Relaxed surfaces of NaN11Mo2Sc2Ti6 (R-3m)

Miller indices refer to the conventional cell with roughly a = 3.0 Å, c = 85.1 Å. A slab's termination, or an adsorbate's site, needn't be the most stable one. Unless it was free, the lattice is the bulk crystal's, which may come from another functional.

A (0001) slab (4 Mo, 22 N, 2 Na, 4 Sc and 12 Ti atoms), relaxed in r2SCAN:
44
Lattice="2.998 0 0 0 5.1927 0 0 0 43.2662" pbc="T T F"
Na 0 0.006 7.651
N 1.499 4.328 9.145
N 0 1.728 9.174
Mo 0 3.448 10.322
Mo 1.499 0.876 10.362
N 1.499 4.32 11.645
N 0 1.736 11.662
Sc 1.499 2.597 12.995
Sc 0 5.19 12.988
N 1.499 0.863 14.312
N 0 3.462 14.314
Ti 0 1.729 15.557
Ti 1.499 4.328 15.556
N 0 0 16.757
N 1.499 2.596 16.757
Ti 1.499 0.865 17.954
Ti 0 3.461 17.954
N 0 1.731 19.194
N 1.499 4.327 19.194
Ti 0 0.001 20.424
Ti 1.499 2.597 20.424
N 1.499 0.865 21.633
N 0 3.462 21.633
Ti 0 1.73 22.842
Ti 1.499 4.326 22.842
N 0 0 24.073
N 1.499 2.597 24.073
Ti 1.499 0.866 25.312
Ti 0 3.463 25.312
N 0 1.731 26.509
N 1.499 4.328 26.509
Ti 0 0.002 27.709
Ti 1.499 2.596 27.71
N 1.499 0.868 28.954
N 0 3.462 28.952
Sc 0 1.733 30.278
Sc 1.499 4.327 30.271
N 1.499 2.604 31.621
N 0 5.187 31.604
Mo 1.499 0.855 32.904
Mo 0 3.475 32.944
N 0 0.003 34.092
N 1.499 2.595 34.121
Na 0 1.725 35.615

A (0001) slab with O added as an adsorbate (8 Mo, 44 N, 4 Na, 1 O, 8 Sc and 24 Ti atoms), relaxed in r2SCAN with the first 78 atoms held:
89
Lattice="2.998 5.1927 0 -2.998 5.1927 0 0 0 43.2662" pbc="T T F"
Na 0 0.006 6.401
Na 0 5.198 6.401
N 0 1.728 7.924
N -1.499 4.328 7.895
N 1.499 4.328 7.895
N 0 6.921 7.924
Mo 0 3.448 9.072
Mo -1.499 6.068 9.112
Mo 1.499 6.068 9.112
Mo 0 8.641 9.072
N 0 1.736 10.412
N -1.499 4.32 10.395
N 1.499 4.32 10.395
N 0 6.929 10.412
Sc -1.499 2.597 11.745
Sc 1.499 2.597 11.745
Sc 0 5.19 11.738
Sc 0 10.383 11.738
N 0 3.462 13.064
N -1.499 6.056 13.062
N 1.499 6.056 13.062
N 0 8.655 13.064
Ti 0 1.729 14.307
Ti -1.499 4.328 14.306
Ti 1.499 4.328 14.306
Ti 0 6.922 14.307
N 0 0 15.507
N -1.499 2.596 15.507
N 1.499 2.596 15.507
N 0 5.192 15.507
Ti 0 3.461 16.704
Ti -1.499 6.057 16.704
Ti 1.499 6.057 16.704
Ti 0 8.654 16.704
N 0 1.731 17.944
N -1.499 4.327 17.944
N 1.499 4.327 17.944
N 0 6.923 17.944
Ti 0 0.001 19.174
Ti -1.499 2.597 19.174
Ti 1.499 2.597 19.174
Ti 0 5.194 19.174
N 0 3.462 20.383
N -1.499 6.058 20.383
N 1.499 6.058 20.383
N 0 8.655 20.383
Ti 0 1.73 21.592
Ti -1.499 4.326 21.592
Ti 1.499 4.326 21.592
Ti 0 6.922 21.592
N 0 0 22.823
N -1.499 2.597 22.823
N 1.499 2.597 22.823
N 0 5.193 22.823
Ti 0 3.463 24.062
Ti -1.499 6.059 24.062
Ti 1.499 6.059 24.062
Ti 0 8.655 24.062
N 0 1.731 25.259
N -1.499 4.328 25.259
N 1.499 4.328 25.259
N 0 6.924 25.259
Ti 0 0.002 26.459
Ti -1.499 2.596 26.46
Ti 1.499 2.596 26.46
Ti 0 5.194 26.459
N 0 3.462 27.702
N -1.499 6.061 27.704
N 1.499 6.061 27.704
N 0 8.654 27.702
Sc 0 1.733 29.028
Sc -1.499 4.327 29.021
Sc 1.499 4.327 29.021
Sc 0 6.926 29.028
N -1.499 2.604 30.371
N 1.499 2.604 30.371
N 0 5.187 30.354
N 0 10.38 30.354
Mo 0 3.464 31.643
Mo -1.479 6.07 31.658
Mo 1.479 6.07 31.658
Mo 0 8.634 31.664
N 0 0.005 32.946
N -1.497 2.598 32.858
N 1.497 2.598 32.858
N 0 5.189 32.852
O 0 0.01 34.243
Na 0 6.918 34.376
Na 0 3.457 34.48

A (0001) slab with O added as an adsorbate (8 Mo, 44 N, 4 Na, 1 O, 8 Sc and 24 Ti atoms), relaxed in r2SCAN with the first 78 atoms held:
89
Lattice="2.998 5.1927 0 -2.998 5.1927 0 0 0 43.2662" pbc="T T F"
Na 0 0.006 6.401
Na 0 5.198 6.401
N 0 1.728 7.924
N -1.499 4.328 7.895
N 1.499 4.328 7.895
N 0 6.921 7.924
Mo 0 3.448 9.072
Mo -1.499 6.068 9.112
Mo 1.499 6.068 9.112
Mo 0 8.641 9.072
N 0 1.736 10.412
N -1.499 4.32 10.395
N 1.499 4.32 10.395
N 0 6.929 10.412
Sc -1.499 2.597 11.745
Sc 1.499 2.597 11.745
Sc 0 5.19 11.738
Sc 0 10.383 11.738
N 0 3.462 13.064
N -1.499 6.056 13.062
N 1.499 6.056 13.062
N 0 8.655 13.064
Ti 0 1.729 14.307
Ti -1.499 4.328 14.306
Ti 1.499 4.328 14.306
Ti 0 6.922 14.307
N 0 0 15.507
N -1.499 2.596 15.507
N 1.499 2.596 15.507
N 0 5.192 15.507
Ti 0 3.461 16.704
Ti -1.499 6.057 16.704
Ti 1.499 6.057 16.704
Ti 0 8.654 16.704
N 0 1.731 17.944
N -1.499 4.327 17.944
N 1.499 4.327 17.944
N 0 6.923 17.944
Ti 0 0.001 19.174
Ti -1.499 2.597 19.174
Ti 1.499 2.597 19.174
Ti 0 5.194 19.174
N 0 3.462 20.383
N -1.499 6.058 20.383
N 1.499 6.058 20.383
N 0 8.655 20.383
Ti 0 1.73 21.592
Ti -1.499 4.326 21.592
Ti 1.499 4.326 21.592
Ti 0 6.922 21.592
N 0 0 22.823
N -1.499 2.597 22.823
N 1.499 2.597 22.823
N 0 5.193 22.823
Ti 0 3.463 24.062
Ti -1.499 6.059 24.062
Ti 1.499 6.059 24.062
Ti 0 8.655 24.062
N 0 1.731 25.259
N -1.499 4.328 25.259
N 1.499 4.328 25.259
N 0 6.924 25.259
Ti 0 0.002 26.459
Ti -1.499 2.596 26.46
Ti 1.499 2.596 26.46
Ti 0 5.194 26.459
N 0 3.462 27.702
N -1.499 6.061 27.704
N 1.499 6.061 27.704
N 0 8.654 27.702
Sc 0 1.733 29.028
Sc -1.499 4.327 29.021
Sc 1.499 4.327 29.021
Sc 0 6.926 29.028
N -1.499 2.604 30.371
N 1.499 2.604 30.371
N 0 5.187 30.354
N 0 10.38 30.354
Mo -1.523 6.066 31.646
Mo 1.523 6.066 31.646
Mo 0 3.443 31.68
Mo 0 8.661 31.661
N 0 10.357 32.832
N -1.476 2.589 32.858
N 1.476 2.589 32.858
N 0 5.243 32.94
O 0 5.345 34.25
Na 0 1.581 34.376
Na 0 7.733 34.529

A (0001) slab (8 Mo, 44 N, 4 Na, 8 Sc and 24 Ti atoms), relaxed in r2SCAN with the first 78 atoms held:
88
Lattice="2.998 5.1927 0 -2.998 5.1927 0 0 0 43.2662" pbc="T T F"
Na 0 0.006 6.401
Na 0 5.198 6.401
N 0 1.728 7.924
N -1.499 4.328 7.895
N 1.499 4.328 7.895
N 0 6.921 7.924
Mo 0 3.448 9.072
Mo -1.499 6.068 9.112
Mo 1.499 6.068 9.112
Mo 0 8.641 9.072
N 0 1.736 10.412
N -1.499 4.32 10.395
N 1.499 4.32 10.395
N 0 6.929 10.412
Sc -1.499 2.597 11.745
Sc 1.499 2.597 11.745
Sc 0 5.19 11.738
Sc 0 10.383 11.738
N 0 3.462 13.064
N -1.499 6.056 13.062
N 1.499 6.056 13.062
N 0 8.655 13.064
Ti 0 1.729 14.307
Ti -1.499 4.328 14.306
Ti 1.499 4.328 14.306
Ti 0 6.922 14.307
N 0 0 15.507
N -1.499 2.596 15.507
N 1.499 2.596 15.507
N 0 5.192 15.507
Ti 0 3.461 16.704
Ti -1.499 6.057 16.704
Ti 1.499 6.057 16.704
Ti 0 8.654 16.704
N 0 1.731 17.944
N -1.499 4.327 17.944
N 1.499 4.327 17.944
N 0 6.923 17.944
Ti 0 0.001 19.174
Ti -1.499 2.597 19.174
Ti 1.499 2.597 19.174
Ti 0 5.194 19.174
N 0 3.462 20.383
N -1.499 6.058 20.383
N 1.499 6.058 20.383
N 0 8.655 20.383
Ti 0 1.73 21.592
Ti -1.499 4.326 21.592
Ti 1.499 4.326 21.592
Ti 0 6.922 21.592
N 0 0 22.823
N -1.499 2.597 22.823
N 1.499 2.597 22.823
N 0 5.193 22.823
Ti 0 3.463 24.062
Ti -1.499 6.059 24.062
Ti 1.499 6.059 24.062
Ti 0 8.655 24.062
N 0 1.731 25.259
N -1.499 4.328 25.259
N 1.499 4.328 25.259
N 0 6.924 25.259
Ti 0 0.002 26.459
Ti -1.499 2.596 26.46
Ti 1.499 2.596 26.46
Ti 0 5.194 26.459
N 0 3.462 27.702
N -1.499 6.061 27.704
N 1.499 6.061 27.704
N 0 8.654 27.702
Sc 0 1.733 29.028
Sc -1.499 4.327 29.021
Sc 1.499 4.327 29.021
Sc 0 6.926 29.028
N -1.499 2.604 30.371
N 1.499 2.604 30.371
N 0 5.187 30.354
N 0 10.38 30.354
Mo 0 3.479 31.684
Mo -1.486 6.051 31.678
Mo 1.486 6.051 31.678
Mo 0 8.657 31.654
N 0 5.195 32.838
N -1.488 7.796 32.867
N 1.488 7.796 32.867
N 0 10.375 32.861
Na 0 1.729 34.365
Na 0 8.657 34.488
